Relaxed surfaces of NaMgLi5Te4 (R3m)

Miller indices refer to the conventional cell with roughly a = 4.6 Å, c = 45.3 Å. A slab's termination, or an adsorbate's site, needn't be the most stable one. Unless it was free, the lattice is the bulk crystal's, which may come from another functional.

A (11-20) slab (25 Li, 5 Mg, 5 Na and 20 Te atoms), relaxed in r2SCAN+rVV10:
55
Lattice="8.0114 0 0 2.6705 15.1187 0 0 0 24.0708" pbc="T T F"
Te 5.482 2.264 7.307
Te 5.282 13.375 7.266
Li 5.313 4.998 7.408
Te 2.663 5.819 7.437
Te 7.976 9.604 7.425
Li 2.493 8.738 7.617
Li 5.446 10.76 7.579
Na 2.721 14.912 7.55
Li 8.177 6.989 7.657
Li 7.768 12.438 7.667
Mg 3.003 3.115 7.867
Na 6.639 14.849 9.596
Mg 6.611 3.004 9.678
Li 1.309 4.999 9.744
Te 6.668 5.873 9.718
Li 3.979 6.856 9.71
Li 6.69 8.872 9.729
Te 4.001 9.587 9.708
Li 9.316 10.651 9.708
Li 4.044 12.644 9.655
Te 9.332 13.357 9.691
Te 1.29 2.127 9.76
Te 5.348 2.174 12.035
Mg 2.68 2.971 12.035
Li 5.338 4.995 12.035
Te 2.662 5.831 12.035
Li 8.013 6.92 12.035
Li 2.656 8.869 12.035
Te 8.006 9.62 12.035
Li 5.336 10.713 12.035
Li 7.977 12.627 12.035
Te 5.334 13.403 12.035
Na 2.64 14.816 12.035
Te 1.29 2.127 14.311
Li 1.309 4.999 14.327
Li 6.69 8.872 14.342
Mg 6.611 3.004 14.393
Te 6.668 5.873 14.352
Li 3.979 6.856 14.36
Te 4.001 9.587 14.362
Li 9.316 10.651 14.362
Li 4.044 12.644 14.415
Te 9.332 13.357 14.38
Na 6.639 14.849 14.475
Mg 3.003 3.115 16.204
Li 8.177 6.989 16.414
Li 7.768 12.438 16.404
Li 2.493 8.738 16.454
Li 5.446 10.76 16.492
Na 2.721 14.912 16.52
Te 2.663 5.819 16.634
Te 7.976 9.604 16.646
Li 5.313 4.998 16.663
Te 5.482 2.264 16.764
Te 5.282 13.375 16.805

A (11-20) slab (40 Li, 8 Mg, 8 Na and 32 Te atoms), relaxed in r2SCAN+rVV10 with the first 22 atoms held:
88
Lattice="8.0114 0 0 2.6705 15.1187 0 0 0 31.0089" pbc="T T F"
Te 1.335 2.137 14.348
Mg 6.676 3.001 14.348
Li 1.335 4.987 14.348
Te 6.676 5.864 14.348
Li 4.006 6.902 14.348
Li 6.676 8.883 14.348
Te 4.006 9.608 14.348
Li 9.347 10.687 14.348
Li 4.006 12.614 14.348
Te 9.347 13.377 14.348
Na 6.676 14.851 14.348
Te 5.341 2.137 16.661
Mg 2.67 3.001 16.661
Li 5.341 4.987 16.661
Te 2.67 5.864 16.661
Li 8.011 6.902 16.661
Li 2.67 8.883 16.661
Te 8.011 9.608 16.661
Li 5.341 10.687 16.661
Li 8.011 12.614 16.661
Te 5.341 13.377 16.661
Na 2.67 14.851 16.661
Te 5.29 13.365 7.244
Te 5.488 2.253 7.325
Li 5.32 4.988 7.423
Te 7.982 9.59 7.438
Te 2.67 5.809 7.46
Na 2.736 14.911 7.543
Li 2.5 8.728 7.62
Li 5.457 10.751 7.578
Li 8.183 6.976 7.671
Li 7.78 12.43 7.651
Mg 3.011 3.107 7.892
Li 4.049 12.634 9.634
Na 6.649 14.839 9.571
Mg 6.625 2.994 9.692
Te 6.676 5.863 9.731
Li 3.99 6.854 9.725
Li 6.697 8.866 9.745
Te 4.009 9.582 9.705
Li 9.324 10.648 9.714
Te 9.342 13.353 9.673
Te 1.303 2.125 9.793
Li 1.318 4.996 9.77
Te 5.35 2.162 12.049
Li 5.346 4.991 12.049
Li 2.669 8.878 12.04
Li 5.342 10.703 12.039
Li 8 12.625 12.027
Te 5.344 13.389 12.001
Na 2.66 14.821 12.023
Mg 2.688 2.985 12.074
Te 2.673 5.842 12.066
Li 8.019 6.912 12.053
Te 8.015 9.614 12.06
Mg 6.693 2.985 18.935
Te 6.679 5.842 18.942
Te 4.01 9.614 18.949
Te 1.344 2.162 18.96
Li 1.34 4.991 18.96
Li 4.013 6.912 18.956
Li 6.675 8.878 18.969
Li 9.348 10.703 18.97
Li 3.994 12.625 18.982
Te 9.349 13.389 19.008
Na 6.666 14.821 18.986
Te 5.309 2.125 21.216
Li 5.324 4.996 21.238
Mg 2.619 2.994 21.317
Te 2.67 5.863 21.278
Li 7.995 6.854 21.284
Li 2.691 8.866 21.264
Te 8.014 9.582 21.304
Li 5.319 10.648 21.295
Te 5.337 13.353 21.336
Li 8.054 12.634 21.375
Na 2.643 14.839 21.438
Mg 7.017 3.107 23.116
Li 4.177 6.976 23.338
Li 6.506 8.728 23.388
Li 9.463 10.751 23.431
Li 3.774 12.43 23.358
Te 6.676 5.809 23.549
Na 6.741 14.911 23.466
Li 1.314 4.988 23.586
Te 3.976 9.59 23.571
Te 1.482 2.253 23.684
Te 9.296 13.365 23.765
